Relaxed crystal structures

CaZrNi2As2 (P63/mmc), relaxed in r2SCAN+rVV10:
{"group": "P6_3/mmc", "cell": {"a": 3.953, "c": 15.38}, "sites": [["Ca", "2b", 0, 0, 0.25], ["Zr", "2a", 0, 0, 0], ["Ni", "4f", "1/3", "2/3", 0.1072], ["As", "4f", "1/3", "2/3", 0.6166]]}

LiCeZnAs2 (P3m1), relaxed in r2SCAN+rVV10:
{"group": "P3m1", "cell": {"a": 4.232, "c": 6.9}, "sites": [["Li", "1a", 0, 0, 0], ["Ce", "1b", "1/3", "2/3", 0.3655], ["Zn", "1c", "2/3", "1/3", 0.7554], ["As", "1a", 0, 0, 0.6286], ["As", "1c", "2/3", "1/3", 0.117]]}

CaZrNi2As2 (P-3m1), relaxed in r2SCAN+rVV10:
{"group": "P-3m1", "cell": {"a": 3.957, "c": 7.661}, "sites": [["Zr", "1a", 0, 0, 0], ["Ca", "1b", 0, 0, 0.5], ["Ni", "2d", "1/3", "2/3", 0.2091], ["As", "2d", "1/3", "2/3", 0.7631]]}
